Relaxed structures from a DFT study of the etch step (*Si)2(*SiH)GeF + HF(g) + H2O(g) → (*Si)2GeF2 + *SiH2 + H2O(g) (HF breaking the Ge-Si dimer bond, with H2O as the proton's relay) on Si0.5Ge0.5(100)-(2×1), with one H on each dimer atom

They can include metastable forms and reference structures, such as a clean host or a free molecule. Learned potentials proposed many of the starting structures, and made any amorphous part.

A slab (FGe28H23Si28), relaxed in r2SCAN+rVV10 with the first 32 atoms held:
80
Lattice="11.0667 0 0 0 11.0667 0 0 0 27.5" pbc="T T F"
H 3.598 0.842 6.015
H 9.121 0.841 6.005
H 4.704 1.916 6.021
H 10.257 1.954 6.036
H 0.807 3.582 6.037
H 6.372 3.599 6.017
H 1.93 4.685 6.029
H 7.483 4.721 6.046
H 9.133 6.326 6.044
H 3.584 6.371 6
H 4.724 7.489 6.036
H 10.237 7.505 6.044
H 0.831 9.102 6.049
H 6.342 9.119 6.042
H 1.928 10.234 6.017
H 7.467 10.225 6.018
Ge 2.767 0 6.959
Ge 8.3 0 6.959
Si 0 2.767 6.959
Ge 5.533 2.767 6.959
Ge 2.767 5.533 6.959
Si 8.3 5.533 6.959
Si 0 8.3 6.959
Si 5.533 8.3 6.959
Si 1.383 1.383 8.343
Ge 6.917 1.383 8.343
Si 4.15 4.15 8.343
Ge 9.683 4.15 8.343
Si 1.383 6.917 8.343
Si 6.917 6.917 8.343
Ge 4.15 9.683 8.343
Ge 9.683 9.683 8.343
Si 2.725 2.807 9.675
Si 0.05 5.511 9.704
Ge 5.534 5.534 9.72
Ge 2.75 8.278 9.74
Si 8.26 8.302 9.688
Si 5.549 11.047 9.714
Ge 11.065 0.044 9.76
Ge 8.332 2.742 9.784
Ge 4.119 1.384 10.985
Ge 9.664 6.9 10.987
Si 1.369 4.128 11.136
Si 6.934 4.163 11.06
Si 1.392 9.699 11.06
Si 9.716 1.402 11.224
Ge 4.161 6.921 11.216
Ge 6.908 9.666 11.168
Ge 5.537 2.775 12.364
Si 8.286 5.539 12.361
Ge 11.051 8.319 12.371
Si 2.77 11.055 12.356
Ge 8.339 0.001 12.63
Si 0.038 2.759 12.58
Ge 2.736 5.491 12.613
Si 5.53 8.308 12.634
Si 1.465 1.288 13.823
Si 6.965 6.829 13.836
Si 4.083 9.776 13.84
Ge 6.829 1.439 13.933
Ge 4.229 4.075 13.947
Ge 9.637 4.229 13.857
Ge 1.3 6.986 13.93
Si 9.793 9.639 13.912
Si 5 0.454 15.117
Ge 3.265 2.176 15.144
Si 6.065 5.069 15.121
Si 10.552 6.026 15.138
Ge 8.821 7.763 15.056
Ge 2.269 8.878 15.13
Si 0.521 10.6 15.085
Ge 7.779 3.32 15.168
H 5.354 0.04 16.505
H 5.716 5.486 16.508
H 0.17 11.015 16.473
H 2.836 2.519 16.579
H 8.184 2.978 16.609
H 10.861 5.662 16.55
H 2.668 8.537 16.573
F 8.325 8.183 16.695

A slab (F2Ge28H26OSi28), relaxed in r2SCAN+rVV10 with the first 32 atoms held:
85
Lattice="11.0667 0 0 0 11.0667 0 0 0 27.5" pbc="T T F"
H 3.598 0.842 6.015
H 9.121 0.841 6.005
H 4.704 1.916 6.021
H 10.257 1.954 6.036
H 0.807 3.582 6.037
H 6.372 3.599 6.017
H 1.93 4.685 6.029
H 7.483 4.721 6.046
H 9.133 6.326 6.044
H 3.584 6.371 6
H 4.724 7.489 6.036
H 10.237 7.505 6.044
H 0.831 9.102 6.049
H 6.342 9.119 6.042
H 1.928 10.234 6.017
H 7.467 10.225 6.018
Ge 2.767 0 6.959
Ge 8.3 0 6.959
Si 0 2.767 6.959
Ge 5.533 2.767 6.959
Ge 2.767 5.533 6.959
Si 8.3 5.533 6.959
Si 0 8.3 6.959
Si 5.533 8.3 6.959
Si 1.383 1.383 8.343
Ge 6.917 1.383 8.343
Si 4.15 4.15 8.343
Ge 9.683 4.15 8.343
Si 1.383 6.917 8.343
Si 6.917 6.917 8.343
Ge 4.15 9.683 8.343
Ge 9.683 9.683 8.343
Si 2.725 2.809 9.674
Si 0.052 5.513 9.705
Ge 5.531 5.535 9.72
Ge 2.746 8.28 9.742
Si 8.262 8.303 9.688
Si 5.551 11.048 9.714
Ge 11.064 0.042 9.762
Ge 8.334 2.739 9.783
Ge 4.117 1.384 10.981
Ge 9.669 6.903 10.991
Si 1.369 4.13 11.139
Si 6.932 4.159 11.053
Si 1.389 9.698 11.067
Si 9.718 1.4 11.226
Ge 4.153 6.92 11.216
Ge 6.913 9.667 11.166
Si 8.286 5.533 12.347
Ge 5.536 2.774 12.36
Ge 11.054 8.314 12.392
Si 2.77 11.058 12.352
Ge 8.344 -0.001 12.636
Si 0.04 2.761 12.579
Ge 2.726 5.497 12.625
Si 5.528 8.312 12.621
Si 1.462 1.284 13.82
Ge 9.641 4.237 13.849
Si 6.956 6.821 13.807
Si 4.083 9.775 13.827
Ge 6.83 1.441 13.931
Ge 4.228 4.074 13.943
Si 9.8 9.647 13.934
Ge 1.3 6.988 13.968
Ge 8.808 7.747 15.022
Si 4.999 0.452 15.103
Ge 3.264 2.175 15.139
Si 6.067 5.07 15.112
Ge 2.293 8.884 15.149
Si 0.543 10.598 15.103
Ge 7.784 3.324 15.155
Si 10.544 6.019 15.166
H 5.351 0.036 16.492
H 5.724 5.498 16.499
H 0.194 11.052 16.478
H 2.838 2.516 16.576
H 8.19 2.984 16.599
H 10.811 5.603 16.568
F 8.137 8.162 16.647
H 2.754 8.557 16.571
F 0.143 8.265 17.265
H 10.59 8.79 17.799
H 8.756 9.135 17.898
O 9.445 9.553 18.45
H 9.265 9.279 19.354

A slab (F2Ge28H26OSi28), relaxed in r2SCAN+rVV10 with the first 32 atoms held:
85
Lattice="11.0667 0 0 0 11.0667 0 0 0 27.5" pbc="T T F"
H 3.598 0.842 6.015
H 9.121 0.841 6.005
H 4.704 1.916 6.021
H 10.257 1.954 6.036
H 0.807 3.582 6.037
H 6.372 3.599 6.017
H 1.93 4.685 6.029
H 7.483 4.721 6.046
H 9.133 6.326 6.044
H 3.584 6.371 6
H 4.724 7.489 6.036
H 10.237 7.505 6.044
H 0.831 9.102 6.049
H 6.342 9.119 6.042
H 1.928 10.234 6.017
H 7.467 10.225 6.018
Ge 2.767 0 6.959
Ge 8.3 0 6.959
Si 0 2.767 6.959
Ge 5.533 2.767 6.959
Ge 2.767 5.533 6.959
Si 8.3 5.533 6.959
Si 0 8.3 6.959
Si 5.533 8.3 6.959
Si 1.383 1.383 8.343
Ge 6.917 1.383 8.343
Si 4.15 4.15 8.343
Ge 9.683 4.15 8.343
Si 1.383 6.917 8.343
Si 6.917 6.917 8.343
Ge 4.15 9.683 8.343
Ge 9.683 9.683 8.343
Si 2.722 2.806 9.674
Si 0.05 5.51 9.705
Ge 5.537 5.534 9.723
Ge 2.755 8.278 9.739
Si 8.258 8.299 9.688
Si 5.549 11.045 9.714
Ge 11.063 0.049 9.759
Ge 8.331 2.748 9.786
Ge 4.117 1.384 10.981
Ge 9.659 6.892 10.991
Si 1.398 9.705 11.048
Si 1.366 4.126 11.139
Si 6.937 4.168 11.07
Si 9.716 1.409 11.225
Ge 4.163 6.918 11.218
Ge 6.905 9.659 11.168
Ge 11.06 8.319 12.347
Ge 5.532 2.774 12.357
Si 8.287 5.539 12.388
Si 2.77 11.056 12.354
Ge 8.33 0.005 12.613
Si 0.033 2.767 12.591
Ge 2.737 5.487 12.611
Si 5.532 8.302 12.644
Si 1.465 1.289 13.821
Si 4.08 9.775 13.838
Ge 6.826 1.439 13.918
Ge 4.235 4.077 13.944
Ge 9.628 4.222 13.897
Si 6.955 6.818 13.869
Ge 1.29 6.981 13.913
Si 9.799 9.647 13.872
Ge 8.836 7.784 15.026
Si 5.001 0.454 15.105
Ge 3.267 2.178 15.139
Ge 2.264 8.869 15.115
Si 0.519 10.593 15.067
Ge 7.767 3.29 15.189
Si 6.062 5.047 15.156
Si 10.561 6.035 15.157
H 5.357 0.043 16.493
H 5.663 5.461 16.527
H 0.155 10.995 16.458
H 2.837 2.519 16.575
H 8.16 2.859 16.602
H 10.948 5.716 16.559
H 2.652 8.524 16.563
F 8.363 8.395 16.653
F 8.378 5.35 17.335
H 8.659 5.993 18.008
H 8.868 7.848 18.209
O 9.051 7.172 18.889
H 9.994 7.223 19.069

A slab (F2Ge28H26OSi28), relaxed in r2SCAN+rVV10 with the first 32 atoms held:
85
Lattice="11.0667 0 0 0 11.0667 0 0 0 27.5" pbc="T T F"
H 3.598 0.842 6.015
H 9.121 0.841 6.005
H 4.704 1.916 6.021
H 10.257 1.954 6.036
H 0.807 3.582 6.037
H 6.372 3.599 6.017
H 1.93 4.685 6.029
H 7.483 4.721 6.046
H 9.133 6.326 6.044
H 3.584 6.371 6
H 4.724 7.489 6.036
H 10.237 7.505 6.044
H 0.831 9.102 6.049
H 6.342 9.119 6.042
H 1.928 10.234 6.017
H 7.467 10.225 6.018
Ge 2.767 0 6.959
Ge 8.3 0 6.959
Si 0 2.767 6.959
Ge 5.533 2.767 6.959
Ge 2.767 5.533 6.959
Si 8.3 5.533 6.959
Si 0 8.3 6.959
Si 5.533 8.3 6.959
Si 1.383 1.383 8.343
Ge 6.917 1.383 8.343
Si 4.15 4.15 8.343
Ge 9.683 4.15 8.343
Si 1.383 6.917 8.343
Si 6.917 6.917 8.343
Ge 4.15 9.683 8.343
Ge 9.683 9.683 8.343
Si 2.725 2.809 9.674
Si 0.051 5.515 9.705
Ge 5.531 5.535 9.72
Ge 2.746 8.281 9.742
Si 8.262 8.303 9.689
Si 5.552 11.046 9.714
Ge 11.065 0.041 9.762
Ge 8.334 2.739 9.784
Ge 4.119 1.384 10.979
Ge 9.669 6.904 10.993
Si 1.369 4.13 11.136
Si 6.933 4.161 11.052
Si 1.388 9.697 11.068
Si 9.716 1.397 11.226
Ge 4.156 6.922 11.215
Ge 6.914 9.668 11.169
Si 8.281 5.538 12.349
Ge 5.539 2.772 12.359
Ge 11.048 8.32 12.396
Si 2.77 11.06 12.35
Si 0.04 2.759 12.573
Ge 2.729 5.496 12.62
Si 5.533 8.309 12.624
Ge 8.346 11.062 12.642
Si 1.461 1.286 13.817
Ge 9.636 4.23 13.839
Si 6.968 6.83 13.82
Si 4.09 9.781 13.823
Ge 6.831 1.441 13.933
Ge 4.231 4.075 13.938
Si 9.792 9.639 13.948
Ge 1.298 6.983 13.963
Si 4.999 0.455 15.108
Ge 3.263 2.178 15.133
Si 6.066 5.074 15.107
Si 10.527 6.021 15.144
Ge 8.797 7.761 15.079
Ge 2.284 8.896 15.126
Si 0.531 10.609 15.105
Ge 7.782 3.326 15.157
H 5.344 0.04 16.498
H 5.715 5.493 16.496
H 10.803 5.564 16.538
H 0.206 11.059 16.485
H 2.834 2.525 16.57
H 8.195 2.991 16.599
H 2.754 8.575 16.556
F 8.168 8.141 16.675
F 11.058 8.33 17.192
H 0.56 7.751 17.705
H 1.316 5.854 18.105
H 2.438 6.897 18.192
O 1.522 6.733 18.442

A slab (F2Ge28H26OSi28), relaxed in r2SCAN+rVV10 with the first 32 atoms held:
85
Lattice="11.0667 0 0 0 11.0667 0 0 0 27.5" pbc="T T F"
H 3.598 0.842 6.015
H 9.121 0.841 6.005
H 4.704 1.916 6.021
H 10.257 1.954 6.036
H 0.807 3.582 6.037
H 6.372 3.599 6.017
H 1.93 4.685 6.029
H 7.483 4.721 6.046
H 9.133 6.326 6.044
H 3.584 6.371 6
H 4.724 7.489 6.036
H 10.237 7.505 6.044
H 0.831 9.102 6.049
H 6.342 9.119 6.042
H 1.928 10.234 6.017
H 7.467 10.225 6.018
Ge 2.767 0 6.959
Ge 8.3 0 6.959
Si 0 2.767 6.959
Ge 5.533 2.767 6.959
Ge 2.767 5.533 6.959
Si 8.3 5.533 6.959
Si 0 8.3 6.959
Si 5.533 8.3 6.959
Si 1.383 1.383 8.343
Ge 6.917 1.383 8.343
Si 4.15 4.15 8.343
Ge 9.683 4.15 8.343
Si 1.383 6.917 8.343
Si 6.917 6.917 8.343
Ge 4.15 9.683 8.343
Ge 9.683 9.683 8.343
Si 2.725 2.809 9.674
Si 0.053 5.513 9.705
Ge 5.531 5.535 9.72
Ge 2.747 8.28 9.742
Si 8.262 8.303 9.688
Si 5.551 11.048 9.714
Ge 11.064 0.042 9.762
Ge 8.333 2.74 9.783
Ge 4.117 1.384 10.981
Ge 9.67 6.903 10.99
Si 1.37 4.129 11.139
Si 6.931 4.16 11.053
Si 1.389 9.698 11.066
Si 9.718 1.401 11.226
Ge 4.153 6.919 11.216
Ge 6.913 9.668 11.166
Si 8.285 5.534 12.346
Ge 5.536 2.774 12.361
Ge 11.056 8.313 12.391
Si 2.769 11.058 12.352
Ge 8.343 0 12.634
Si 0.041 2.76 12.579
Ge 2.727 5.496 12.625
Si 5.527 8.313 12.621
Si 1.462 1.283 13.823
Ge 9.64 4.236 13.846
Si 6.957 6.823 13.808
Si 4.083 9.778 13.826
Ge 6.829 1.44 13.931
Ge 4.228 4.073 13.945
Si 9.8 9.648 13.929
Ge 1.303 6.989 13.969
Ge 8.809 7.752 15.022
Si 5 0.452 15.106
Ge 3.264 2.174 15.142
Si 6.068 5.07 15.11
Ge 2.295 8.886 15.149
Si 0.541 10.597 15.105
Ge 7.784 3.325 15.153
Si 10.544 6.018 15.162
H 5.354 0.032 16.493
H 5.727 5.498 16.498
H 0.189 11.043 16.481
H 2.839 2.516 16.578
H 8.191 2.986 16.597
H 10.8 5.593 16.564
H 2.757 8.559 16.57
F 8.154 8.17 16.651
F 0.247 8.189 17.316
H 10.644 8.231 18.019
H 8.774 8.253 18.231
O 9.437 8.296 18.948
H 9.321 7.493 19.462

A slab (F2Ge28H24Si28), relaxed in r2SCAN+rVV10 with the first 32 atoms held:
82
Lattice="11.0667 0 0 0 11.0667 0 0 0 27.5" pbc="T T F"
H 3.598 0.842 6.015
H 9.121 0.841 6.006
H 4.704 1.916 6.021
H 10.257 1.954 6.036
H 0.807 3.582 6.037
H 6.372 3.599 6.017
H 1.93 4.685 6.029
H 7.483 4.721 6.046
H 9.133 6.326 6.044
H 3.584 6.371 6
H 4.724 7.488 6.036
H 10.237 7.505 6.044
H 0.831 9.102 6.049
H 6.342 9.119 6.042
H 1.928 10.234 6.017
H 7.467 10.225 6.018
Ge 2.767 0 6.959
Ge 8.3 0 6.959
Si 0 2.767 6.959
Ge 5.533 2.767 6.959
Ge 2.767 5.533 6.959
Si 8.3 5.533 6.959
Si 0 8.3 6.959
Si 5.533 8.3 6.959
Si 1.383 1.383 8.343
Ge 6.917 1.383 8.343
Si 4.15 4.15 8.343
Ge 9.683 4.15 8.343
Si 1.383 6.917 8.343
Si 6.917 6.917 8.343
Ge 4.15 9.683 8.343
Ge 9.683 9.683 8.343
Si 2.725 2.807 9.677
Si 0.053 5.509 9.706
Ge 5.553 5.527 9.723
Ge 2.735 8.285 9.739
Si 8.256 8.306 9.69
Si 5.547 11.048 9.716
Ge 0.004 0.025 9.762
Ge 8.325 2.757 9.782
Ge 4.116 1.383 10.99
Ge 9.661 6.9 10.985
Si 1.371 4.127 11.141
Si 6.956 4.178 11.1
Si 1.375 9.676 11.097
Si 9.714 1.404 11.183
Ge 4.16 6.923 11.176
Ge 6.905 9.668 11.173
Ge 5.538 2.778 12.372
Si 8.327 5.565 12.413
Ge 11.02 8.278 12.425
Si 2.766 11.05 12.365
Ge 8.335 0.042 12.604
Si 0.022 2.737 12.551
Ge 2.754 5.514 12.587
Si 5.495 8.307 12.612
Si 1.459 1.295 13.815
Si 6.904 6.813 13.822
Ge 6.818 1.44 13.946
Ge 4.219 4.083 13.94
Ge 9.663 4.197 13.87
Si 9.809 9.711 13.891
Si 4.079 9.781 13.855
Ge 1.317 6.96 13.95
Si 4.988 0.461 15.134
Ge 3.26 2.183 15.131
Si 6.054 5.052 15.14
Ge 8.23 8.366 15.075
Ge 2.272 8.872 15.143
Si 0.539 10.614 15.102
Ge 7.783 3.313 15.175
Si 0.101 5.401 15.275
F 7.05 9.503 15.723
H 1.101 4.402 15.75
H 5.274 0.115 16.549
H 5.711 5.484 16.524
H 10.501 5.994 16.458
H 0.17 11.027 16.485
H 2.825 2.53 16.562
H 8.177 2.977 16.621
F 8.838 7.706 16.57
H 2.666 8.542 16.589

A slab (F2Ge28H24Si28), relaxed in r2SCAN+rVV10 with the first 32 atoms held:
82
Lattice="11.0667 0 0 0 11.0667 0 0 0 27.5" pbc="T T F"
H 3.598 0.842 6.015
H 9.121 0.841 6.005
H 4.704 1.916 6.021
H 10.257 1.954 6.036
H 0.807 3.582 6.037
H 6.372 3.599 6.017
H 1.93 4.685 6.029
H 7.483 4.721 6.046
H 9.133 6.326 6.044
H 3.584 6.371 6
H 4.724 7.489 6.036
H 10.237 7.505 6.044
H 0.831 9.102 6.049
H 6.342 9.119 6.042
H 1.928 10.234 6.017
H 7.467 10.225 6.018
Ge 2.767 0 6.959
Ge 8.3 0 6.959
Si 0 2.767 6.959
Ge 5.533 2.767 6.959
Ge 2.767 5.533 6.959
Si 8.3 5.533 6.959
Si 0 8.3 6.959
Si 5.533 8.3 6.959
Si 1.383 1.383 8.343
Ge 6.917 1.383 8.343
Si 4.15 4.15 8.343
Ge 9.683 4.15 8.343
Si 1.383 6.917 8.343
Si 6.917 6.917 8.343
Ge 4.15 9.683 8.343
Ge 9.683 9.683 8.343
Si 2.725 2.806 9.675
Si 0.054 5.509 9.705
Ge 5.552 5.528 9.723
Ge 2.736 8.286 9.738
Si 8.254 8.307 9.689
Si 5.548 11.048 9.716
Ge 0.004 0.026 9.761
Ge 8.326 2.758 9.782
Ge 4.117 1.383 10.988
Ge 9.662 6.9 10.982
Si 1.372 4.126 11.138
Si 6.955 4.18 11.097
Si 1.376 9.678 11.095
Si 9.713 1.401 11.184
Ge 4.16 6.923 11.176
Ge 6.904 9.668 11.174
Ge 5.539 2.778 12.367
Si 8.326 5.566 12.409
Ge 11.021 8.279 12.419
Si 2.766 11.05 12.361
Si 0.024 2.737 12.547
Ge 8.334 0.041 12.605
Ge 2.755 5.512 12.584
Si 5.495 8.307 12.613
Si 1.459 1.295 13.811
Si 6.906 6.812 13.821
Si 4.078 9.784 13.85
Ge 6.816 1.441 13.944
Ge 4.221 4.083 13.934
Ge 9.664 4.196 13.861
Ge 1.319 6.96 13.942
Si 9.81 9.709 13.888
Si 4.986 0.464 15.128
Ge 3.257 2.186 15.124
Si 6.054 5.052 15.136
Ge 8.222 8.375 15.072
Ge 2.273 8.87 15.136
Si 0.541 10.612 15.097
Ge 7.784 3.315 15.167
Si 0.078 5.426 15.269
F 7.03 9.531 15.667
H 1.058 4.441 15.81
H 10.435 6.06 16.404
H 5.271 0.119 16.544
H 5.708 5.484 16.52
H 0.173 11.025 16.481
H 2.818 2.539 16.553
H 8.187 2.975 16.609
F 8.785 7.755 16.601
H 2.669 8.537 16.581
